Relaxed crystal structures

Fe3Zn3C (Pbcm), relaxed in PBEsol:
{"group": "Pbcm", "cell": {"a": 4.393, "b": 4.976, "c": 13.864}, "sites": [["Fe", "4d", 0.5891, 0.8384, 0.25], ["Fe", "8e", 0.0771, 0.9775, 0.1633], ["Zn", "8e", 0.5726, 0.1103, 0.0885], ["Zn", "4c", 0.0682, 0.25, 0], ["C", "4d", 0.1744, 0.684, 0.25]]}

Mn3Ga3C (Pbcm), relaxed in PBEsol:
{"group": "Pbcm", "cell": {"a": 4.398, "b": 5.21, "c": 14.123}, "sites": [["Mn", "4d", 0.5967, 0.9084, 0.25], ["Mn", "8e", 0.0784, 1.0387, 0.1617], ["Ga", "8e", 0.5676, 0.1862, 0.0981], ["Ga", "4c", 0.0649, 0.25, 0], ["C", "4d", 0.1532, 0.7527, 0.25]]}

Mn3Zn3C (Pbcm), relaxed in PBEsol:
{"group": "Pbcm", "cell": {"a": 4.417, "b": 5.004, "c": 14.025}, "sites": [["Mn", "4d", 0.5961, 0.8367, 0.25], ["Mn", "8e", 0.0839, 0.9802, 0.1633], ["Zn", "8e", 0.5779, 0.1094, 0.0866], ["Zn", "4c", 0.0681, 0.25, 0], ["C", "4d", 0.1669, 0.686, 0.25]]}

Fe3Ni3C (Pbcm), relaxed in PBEsol:
{"group": "Pbcm", "cell": {"a": 4.325, "b": 4.839, "c": 13.376}, "sites": [["Ni", "4d", 0.5855, 0.8506, 0.25], ["Ni", "8e", 0.0763, 0.9845, 0.1599], ["Fe", "8e", 0.5773, 0.1298, 0.082], ["Fe", "4c", 0.0806, 0.25, 0], ["C", "4d", 0.1928, 0.6882, 0.25]]}

Fe3Co3C (Pbcm), relaxed in r2SCAN:
{"group": "Pbcm", "cell": {"a": 4.329, "b": 4.953, "c": 13.236}, "sites": [["Fe", "4d", 0.5895, 0.8384, 0.25], ["Fe", "8e", 0.0921, 0.974, 0.1533], ["Co", "8e", 0.5788, 0.1041, 0.0768], ["Co", "4c", 0.0816, 0.25, 0], ["C", "4d", 0.1699, 0.6773, 0.25]]}
